Relaxed point defects in Sr4Hf3TiO12 (P-1)

Each is one defect in a periodic cell, named by the atoms that it adds and removes. Nearby atoms may have rearranged, and its site needn't be the most stable one. Unless it was free, the lattice is the bulk crystal's, which may come from another functional.

Ti in place of one O atom (Hf12O47Sr16Ti5, charge +2), loosely relaxed in r2SCAN:
80
Lattice="-11.4273 -0.0041 0.0106 -0.0081 -11.4313 0.0066 5.7049 -5.7126 8.0976" pbc="T T T"
Hf -5.75 -11.393 0.019
Hf -11.366 -11.402 0.057
O -4.485 -9.788 0.06
O -1.573 -10.148 0.208
O -1.625 -4.44 0.344
O -4.535 -4.028 0.258
O -10.041 -9.77 0.635
O -7.379 -10.08 0.678
Sr -8.464 -12.153 1.966
O -0.038 -11.833 2.026
O -5.523 -11.718 2.029
Sr -5.63 -8.509 2.022
O -5.817 -5.939 2.041
O 0.198 -5.905 2.043
O -8.62 -3.013 2.047
Sr -0.07 -2.925 2.01
Sr -2.892 -11.397 2.063
Sr -0.274 -8.46 2.064
O -2.91 -8.362 2.071
Sr -2.943 -5.685 2.077
Sr -8.587 -5.629 2.099
Sr -5.675 -2.849 2.119
O -2.873 -2.489 2.078
Ti -8.721 -9.611 2.331
O -7.259 -9.932 3.61
O 1.311 -9.752 3.676
O -1.532 -10.018 3.838
O -4.263 -4.195 3.777
O -1.489 -4.215 3.763
O -7.157 -12.931 4.045
Hf -5.73 -11.414 4.023
Hf 0.014 -11.42 4
O -4.321 -9.911 3.954
Ti -2.872 -8.574 4.024
O -7.187 -4.263 4.01
Ti -2.843 -2.829 3.991
O 1.546 -12.827 4.125
O -1.439 -7.193 4.111
Hf -5.68 -5.666 4.085
Hf -0.045 -5.671 4.083
O 1.402 -4.192 4.067
Ti 2.849 -2.931 4.088
O -4.239 -7.141 4.199
O -1.434 -12.894 4.303
O -4.244 -12.836 4.314
Ti 2.844 -8.303 4.325
O -7.123 -7.09 4.429
O 1.473 -6.99 4.483
Sr 0.093 -14.259 5.938
Sr -2.79 -11.368 5.907
O -2.935 -14.707 5.996
O 2.88 -14.397 6.029
Sr -5.714 -14.206 5.964
Sr 2.874 -11.516 5.998
O -5.973 -11.164 6.038
O 0.129 -11.123 6.025
O -2.801 -8.741 5.972
Sr -5.657 -8.562 6.04
Sr -2.877 -5.817 5.959
O 2.819 -9.051 6.108
Sr 0.037 -8.541 6.08
Sr 2.962 -5.601 6.124
O -0.364 -5.372 6.114
O -5.518 -5.302 6.127
O -1.165 -13.108 7.797
O -4.071 -12.627 7.777
O 4.45 -7.252 7.813
O 1.558 -6.925 7.775
Hf -2.827 -14.19 7.894
O -4.061 -6.972 7.944
O 4.499 -13.054 7.981
O 1.663 -12.602 7.987
Hf -2.868 -8.692 8.006
Hf 2.848 -14.257 8.097
Hf 0.012 -11.401 8.075
Hf 5.682 -11.401 8.078
O -1.727 -10.341 8.104
O -4.579 -9.749 8.083
Hf 2.842 -8.544 8.096
O -1.288 -7.345 8.096

Ti in place of one O atom (Hf12O47Sr16Ti5, charge +4), loosely relaxed in r2SCAN:
80
Lattice="-11.4273 -0.0041 0.0106 -0.0081 -11.4313 0.0066 5.7049 -5.7126 8.0976" pbc="T T T"
Hf -5.73 -11.412 0.022
O -4.49 -9.79 0.016
Hf -2.859 -8.538 0.012
Hf -2.864 -2.827 0.04
O -7.003 -1.619 0.048
Hf -11.389 -11.429 0.054
O -1.554 -10.13 0.198
O -1.615 -4.417 0.346
O -4.519 -4.027 0.259
O -7.415 -9.997 0.726
O -9.984 -9.694 0.695
Sr -8.484 -12.216 2.016
O -0.023 -11.805 2.028
O -5.517 -11.661 2.033
Sr -5.585 -8.514 2.029
O -5.856 -5.944 2.046
O 0.234 -5.906 2.048
Sr -0.038 -2.927 2.001
Sr -2.881 -11.362 2.081
Sr -0.295 -8.462 2.086
O -2.928 -8.417 2.08
Sr -2.927 -5.707 2.063
Sr -8.567 -5.608 2.091
O -8.649 -3.069 2.055
Sr -5.671 -2.838 2.126
O -2.872 -2.464 2.076
Ti -8.71 -9.669 2.203
O -7.342 -9.895 3.537
O 1.447 -9.794 3.573
O -1.459 -4.199 3.74
O -4.245 -4.216 3.762
O -1.49 -9.989 3.877
O -7.165 -12.935 4.035
Hf -5.731 -11.424 4.027
Hf 0 -11.443 4.006
O -4.314 -9.925 4.004
Ti -2.879 -8.568 4.033
O -7.177 -4.269 4.028
Ti -2.84 -2.826 3.96
O 1.519 -12.875 4.118
O -1.466 -7.167 4.075
Hf -5.665 -5.651 4.079
Hf -0.063 -5.665 4.079
O 1.444 -4.26 4.132
Ti 2.848 -2.956 4.111
O -4.269 -7.157 4.18
O -4.27 -12.851 4.298
O -1.451 -12.871 4.3
Ti 2.845 -8.282 4.415
O -7.174 -7.117 4.442
O 1.453 -7.092 4.494
O -2.9 -14.726 5.949
Sr 0.1 -14.27 5.936
Sr -2.817 -11.328 5.895
O 2.906 -14.371 6.037
Sr -5.761 -14.197 5.967
Sr 2.858 -11.541 6.012
O -6.011 -11.163 6.031
O 0.192 -11.113 6.016
O -2.787 -8.688 5.98
Sr -2.885 -5.855 5.951
O 2.845 -9.014 6.087
Sr -5.632 -8.561 6.058
Sr -0.03 -8.542 6.121
O -0.382 -5.405 6.113
O -5.511 -5.31 6.123
Sr 2.94 -5.551 6.165
O -4.086 -12.643 7.74
Hf -2.827 -14.162 7.774
O -1.177 -13.097 7.788
O 4.442 -7.237 7.814
O 1.55 -6.931 7.78
O 4.483 -13.037 8.023
O 1.653 -12.61 8.019
O -4.565 -9.761 8.05
Hf -2.872 -8.691 8.015
O -4.068 -6.969 7.961
Hf 0.017 -11.397 8.073
Hf 5.676 -11.398 8.077
O -1.708 -10.319 8.066

Ti in place of one O atom (Hf12O47Sr16Ti5, charge +6), loosely relaxed in r2SCAN:
80
Lattice="-11.4273 -0.0041 0.0106 -0.0081 -11.4313 0.0066 5.7049 -5.7126 8.0976" pbc="T T T"
O -7.403 -10.234 0.039
O -1.65 -10.219 0.031
O -4.566 -9.777 0.026
Hf -0.017 -5.747 0.02
Hf -8.584 -2.791 0.029
O -9.73 -1.096 0.049
O -1.566 -4.542 0.139
Hf -2.883 -2.882 0.083
O -4.029 -1.212 0.056
O -10.182 -4.129 0.334
O -4.441 -4.114 0.363
O -9.338 -6.866 0.552
O -10.075 -9.283 0.743
Ti -10 -7.727 2.044
O -0.044 -6.573 2.022
O -5.937 -5.993 2.04
O -0.186 -11.581 2.063
O -5.803 -11.514 2.053
Sr -3.052 -11.491 2.105
Sr -8.645 -11.396 2.092
Sr -0.767 -9.138 2.084
Sr -5.535 -8.587 2.072
O -3.003 -8.53 2.078
Sr -2.959 -5.792 2.057
Sr -8.359 -5.161 2.097
Sr -5.743 -2.776 2.071
Sr -0.04 -2.794 2.091
O -8.371 -2.669 2.098
O -2.619 -2.622 2.089
O 1.601 -9.309 3.293
O 1.963 -6.884 3.618
O -4.26 -4.259 3.696
O 1.357 -4.167 3.789
O -1.466 -4.402 3.885
Ti -2.94 -2.923 3.94
Ti 2.837 -14.198 4.047
O -4.242 -12.916 3.994
O 1.526 -12.764 4.035
O -4.334 -9.95 4.008
Hf -0.007 -5.734 4.016
Hf -0.145 -11.588 4.123
Hf -5.715 -11.468 4.083
O -1.567 -10.095 4.142
O -7.244 -10.003 4.127
Ti -2.95 -8.552 4.139
O -4.204 -7.125 4.099
Hf -5.716 -5.707 4.074
O -7.173 -4.249 4.096
O -1.396 -7.327 4.22
O -7.174 -12.888 4.287
O -1.418 -13.023 4.385
Ti 3.017 -8.568 4.372
O -7.04 -7.274 4.455
O -3.192 -14.577 5.935
Sr 0.122 -14.421 5.931
O 2.674 -14.408 5.981
Sr -5.833 -14.332 5.953
Sr -2.851 -11.334 6.032
O 0.318 -11.136 6.03
Sr -2.845 -5.839 5.977
O 0.213 -5.728 5.98
Sr 2.858 -5.647 6.041
Sr 2.855 -11.544 6.106
O 2.518 -8.769 6.081
Sr -5.593 -8.681 6.06
O -3.064 -8.651 6.067
Sr -0.141 -8.654 6.092
O -5.452 -5.418 6.115
O -5.429 -11.434 6.164
O -1.17 -13.105 7.682
Hf -2.729 -14.334 7.769
O 4.532 -7.405 7.8
O 4.478 -13.101 7.852
O -1.23 -7.339 7.902
Hf 2.77 -14.284 8.026
O -1.591 -10.132 8.008
O 1.66 -12.613 8.09
Hf 0 -11.431 8.082
Hf 5.639 -5.822 8.065
Hf 0.005 -5.749 8.084

Ti in place of one O atom (Hf12O47Sr16Ti5, charge +3, atomic moments summing to 0.9 μB), loosely relaxed in r2SCAN:
80
Lattice="-11.4273 -0.0041 0.0106 -0.0081 -11.4313 0.0066 5.7049 -5.7126 8.0976" pbc="T T T"
Hf -5.744 -11.399 0.026
O -4.49 -9.783 0.011
Hf -2.863 -2.831 0.013
Hf -11.376 -11.411 0.059
O -6.996 -1.628 0.05
O -1.568 -10.138 0.199
O -1.617 -4.428 0.345
O -4.531 -4.025 0.252
O -7.384 -10.042 0.695
O -10.016 -9.747 0.664
Sr -8.485 -12.171 1.997
O -0.051 -11.822 2.028
O -5.49 -11.675 2.032
Sr -5.597 -8.518 2.025
O -5.832 -5.945 2.044
O 0.226 -5.896 2.046
Sr -0.05 -2.926 1.999
Sr -2.873 -11.382 2.074
Sr -0.284 -8.463 2.08
O -2.934 -8.402 2.076
Sr -2.93 -5.697 2.068
Sr -8.567 -5.619 2.097
O -8.66 -3.04 2.053
Sr -5.656 -2.832 2.128
O -2.877 -2.484 2.076
Ti -8.694 -9.633 2.253
O -7.277 -9.919 3.578
O 1.387 -9.801 3.619
O -4.243 -4.22 3.775
O -1.459 -4.196 3.755
O -1.506 -9.995 3.863
O -7.166 -12.928 4.023
Hf -5.736 -11.411 4.022
Hf 0.008 -11.425 4.001
O -4.303 -9.926 4.005
Ti -2.876 -8.57 4.032
O -7.173 -4.255 4.011
Ti -2.84 -2.821 3.976
O 1.522 -12.86 4.121
O -1.465 -7.166 4.072
Hf -5.673 -5.657 4.081
Hf -0.055 -5.668 4.081
O 1.438 -4.239 4.124
Ti 2.848 -2.943 4.1
O -4.266 -7.158 4.193
O -4.265 -12.858 4.302
O -1.458 -12.874 4.302
Ti 2.841 -8.285 4.365
O -7.167 -7.09 4.433
O 1.452 -7.055 4.489
Sr 0.08 -14.269 5.932
Sr -2.812 -11.347 5.906
O -2.906 -14.718 5.973
O 2.914 -14.371 6.031
Sr -5.741 -14.195 5.967
Sr 2.858 -11.524 5.999
O -6 -11.179 6.034
O 0.158 -11.119 6.021
O -2.77 -8.698 5.98
Sr -5.658 -8.564 6.047
Sr -2.889 -5.834 5.952
O 2.841 -9.035 6.088
Sr 0 -8.536 6.109
O -0.381 -5.407 6.113
O -5.522 -5.308 6.123
Sr 2.94 -5.569 6.154
Hf -2.83 -14.181 7.832
O -1.171 -13.104 7.797
O -4.081 -12.639 7.762
O 4.443 -7.244 7.812
O 1.551 -6.932 7.778
O 4.494 -13.048 8.021
O 1.661 -12.601 8.007
O -4.572 -9.754 8.043
Hf -2.872 -8.689 8.015
O -4.068 -6.972 7.954
Hf 2.847 -14.251 8.103
Hf 0.012 -11.401 8.075
Hf 5.681 -11.401 8.077
O -1.72 -10.328 8.087

Ti in place of one O atom (Hf12O47Sr16Ti5, charge +5, atomic moments summing to 0.7 μB), loosely relaxed in r2SCAN:
80
Lattice="-11.4273 -0.0041 0.0106 -0.0081 -11.4313 0.0066 5.7049 -5.7126 8.0976" pbc="T T T"
O -1.65 -10.197 0.03
O -4.585 -9.764 0.026
Hf 0.02 -5.784 0.045
Hf -8.578 -2.805 0.029
O -1.552 -4.525 0.146
Hf -2.863 -2.884 0.092
O -4.015 -1.203 0.07
O -9.733 -1.108 0.059
O -10.185 -4.11 0.304
O -9.497 -6.906 0.372
O -4.444 -4.096 0.373
O -10.036 -9.396 0.758
O -5.82 -11.503 2.047
O 0.033 -6.452 2.036
O -5.934 -5.978 2.042
O -0.215 -11.557 2.06
Sr -3.023 -11.485 2.109
Sr -8.624 -11.386 2.081
Sr -0.782 -9.039 2.076
Sr -5.577 -8.581 2.08
O -3.033 -8.517 2.073
Ti -9.912 -7.859 2.068
Sr -2.935 -5.786 2.055
Sr -8.416 -5.257 2.075
Sr -5.752 -2.778 2.076
Sr -0.027 -2.795 2.08
O -8.368 -2.715 2.091
O -2.596 -2.616 2.096
O 1.58 -9.404 3.355
O -4.256 -4.249 3.694
O 1.872 -6.953 3.758
O 1.367 -4.166 3.791
O -1.458 -4.375 3.92
Ti -2.922 -2.924 3.943
Ti -8.598 -14.224 4.043
O -4.236 -12.906 3.98
O 1.522 -12.767 4.009
O -4.336 -9.947 4.006
Hf 0.009 -5.757 3.999
Hf -0.124 -11.55 4.11
Hf -5.718 -11.468 4.081
O -1.562 -10.068 4.135
O -7.23 -9.998 4.132
Ti -2.966 -8.553 4.144
O -4.212 -7.118 4.109
Hf -5.717 -5.701 4.077
O -7.189 -4.263 4.089
O -1.419 -7.31 4.199
O -7.17 -12.901 4.27
O -1.41 -12.985 4.384
Ti 3.015 -8.559 4.381
O -7.036 -7.262 4.47
O -3.191 -14.551 5.932
Sr 0.099 -14.435 5.91
O 2.666 -14.401 5.977
Sr -5.834 -14.311 5.957
Sr -2.867 -11.357 6.032
O 0.331 -11.116 6.03
Sr -2.835 -5.826 5.976
O 0.214 -5.743 5.989
Sr 2.853 -5.668 6.046
Sr 2.879 -11.54 6.104
O -5.46 -11.436 6.149
O 2.547 -8.778 6.102
Sr -5.608 -8.699 6.095
O -3.064 -8.647 6.065
Sr -0.12 -8.633 6.063
O -5.439 -5.387 6.118
O -1.155 -13.101 7.699
Hf -2.727 -14.314 7.771
O 4.535 -7.369 7.806
O 4.466 -13.105 7.878
O -1.211 -7.363 7.909
Hf 2.749 -14.282 8.018
O -1.607 -10.159 8.007
O -1.695 -15.964 8.078
O 1.674 -12.589 8.085
Hf 0.01 -11.419 8.08
Hf 0.006 -5.751 8.077
Hf 5.658 -5.783 8.077

Ti in place of one Sr atom (Hf12O48Sr15Ti5, charge +2), loosely relaxed in r2SCAN:
80
Lattice="-11.4273 -0.0041 0.0106 -0.0081 -11.4313 0.0066 5.7049 -5.7126 8.0976" pbc="T T T"
Hf -11.376 -11.437 0.03
O -1.621 -10.216 0.137
O -4.455 -9.939 0.114
Hf -11.39 -5.731 0.055
O -7.487 -4.631 0.092
O -10.22 -9.754 0.198
O -10.219 -4.034 0.151
O -4.534 -3.947 0.205
Hf -2.721 -2.872 0.16
O -7.388 -10.282 0.265
O -1.645 -4.546 0.321
O -5.759 -11.806 1.993
Sr -5.656 -8.583 2.044
Sr -0.087 -8.605 2.049
O -2.98 -8.375 2.012
O -5.74 -5.892 1.982
O -8.504 -2.669 2.037
O -0.046 -11.676 2.072
Sr -8.615 -11.509 2.115
Sr -2.86 -11.332 2.097
O -8.591 -8.219 2.121
O 0.223 -6.079 2.096
Sr -2.935 -5.788 2.126
Sr -8.587 -5.627 2.073
Sr 0.09 -2.835 2.142
O -2.84 -2.482 2.125
Sr -5.694 -2.892 2.19
O 1.539 -10.013 3.687
O -4.272 -10.057 3.832
O -1.523 -9.928 3.792
O -1.401 -4.183 3.802
O -7.148 -9.875 3.919
O -4.2 -4.33 3.886
O -7.137 -4.195 3.912
Hf -5.702 -11.478 4.043
Ti -8.554 -8.659 3.965
O -1.731 -7.017 4.049
O 1.508 -4.379 3.957
Ti -8.558 -14.299 4.089
Ti -2.827 -14.283 4.12
Hf -0.014 -11.326 4.08
Ti -2.882 -8.571 4.057
O -4.472 -7.297 4.097
Hf -0.083 -5.762 4.11
Hf -5.759 -5.732 4.056
O 1.38 -12.892 4.246
O -7.257 -12.845 4.207
O -4.323 -12.962 4.273
O -7.421 -7.065 4.286
O -1.477 -12.788 4.405
O 0.982 -7.528 4.825
O -2.863 -14.59 6.028
O 2.865 -14.492 6
Sr 0.043 -14.318 5.993
Sr -2.918 -11.39 6.026
O -3.069 -8.763 5.954
Sr -5.662 -8.608 5.985
Sr -2.905 -5.71 5.975
Sr -5.673 -14.302 6.09
Sr 2.951 -11.497 6.052
O -5.792 -11.181 6.081
O 0.15 -10.466 6.059
O 2.633 -8.98 6.132
Sr 2.911 -5.64 6.061
O -5.679 -5.499 6.071
O -0.255 -5.327 6.066
Ti 0.741 -8.553 6.424
O -0.891 -7.707 7.534
O 1.6 -7.082 7.647
O -1.195 -13.06 7.799
O 1.56 -12.652 7.799
O -4.077 -12.671 7.856
O 4.558 -7.392 7.884
O 4.471 -13.065 7.967
Hf -2.806 -8.602 8.024
O -3.921 -6.857 8.004
Hf -0.049 -5.77 8.036
Hf -2.84 -14.288 8.098
Hf 2.834 -14.289 8.085
Hf -0.04 -11.365 8.066

Ti in place of one Sr atom (Hf12O48Sr15Ti5, charge +1, atomic moments summing to 0.9 μB), loosely relaxed in r2SCAN:
80
Lattice="-11.4273 -0.0041 0.0106 -0.0081 -11.4313 0.0066 5.7049 -5.7126 8.0976" pbc="T T T"
Hf -11.39 -11.436 0.026
Hf -8.561 -8.571 0.023
O -1.659 -10.247 0.13
O -4.499 -9.869 0.117
Hf -11.401 -5.726 0.05
O -7.492 -4.623 0.105
O -4.574 -3.895 0.102
Hf -2.723 -2.864 0.108
O -10.249 -9.735 0.189
O -10.256 -4.024 0.16
O -7.402 -10.27 0.281
O -1.681 -4.565 0.303
O -5.717 -11.785 2.005
O -2.952 -8.382 2.032
O -5.716 -5.862 1.982
O -0.045 -11.68 2.055
Sr -8.619 -11.504 2.12
Sr -2.874 -11.355 2.097
Sr -5.676 -8.568 2.054
Sr -0.071 -8.602 2.078
O -8.623 -8.219 2.122
O 0.194 -6.065 2.089
Sr -2.909 -5.8 2.138
Sr -8.592 -5.643 2.071
Sr 0.064 -2.839 2.143
O -8.536 -2.678 2.056
O -2.845 -2.515 2.094
Sr -5.705 -2.882 2.156
O 1.531 -10.022 3.714
O -1.523 -9.949 3.801
O -1.401 -4.19 3.812
O -4.266 -10.05 3.85
O -7.144 -9.887 3.88
O -4.191 -4.325 3.879
O -7.13 -4.19 3.916
Hf -5.712 -11.462 4.042
Ti -8.578 -8.643 4.023
Hf -5.743 -5.727 4.047
O 1.519 -4.388 3.964
Ti -8.564 -14.298 4.081
Ti -2.83 -14.299 4.11
Hf -0.017 -11.348 4.092
Ti -2.866 -8.579 4.072
O -4.436 -7.28 4.104
O -1.689 -7.045 4.072
Hf -0.042 -5.787 4.116
O 1.371 -12.925 4.221
O -7.265 -12.839 4.195
O -7.361 -7.074 4.25
O -4.325 -12.961 4.259
O -1.493 -12.815 4.359
O 1.142 -7.442 4.727
O -2.87 -14.587 6.035
O 2.855 -14.481 6.006
Sr 0.031 -14.326 5.997
Sr 2.922 -11.499 6.048
Sr -2.89 -11.388 6.019
O 0.117 -10.723 6.049
O -3.069 -8.769 5.969
Sr -5.684 -8.61 5.968
Sr -2.881 -5.724 5.994
Sr 2.917 -5.646 6.031
Sr -5.665 -14.297 6.077
O -5.802 -11.19 6.08
O 2.757 -8.979 6.068
O -5.68 -5.482 6.065
O -0.255 -5.341 6.069
Ti 0.74 -8.516 6.441
O -1.013 -7.6 7.701
O 1.62 -7.021 7.673
O -1.189 -13.077 7.828
O -4.063 -12.642 7.861
O 1.596 -12.628 7.861
O 4.572 -7.405 7.879
O 4.495 -13.091 7.97
Hf -0.044 -11.379 8.037
Hf -2.819 -8.59 8.041
O -3.948 -6.851 8.007
Hf 2.833 -14.293 8.099
Hf -0.052 -5.761 8.051
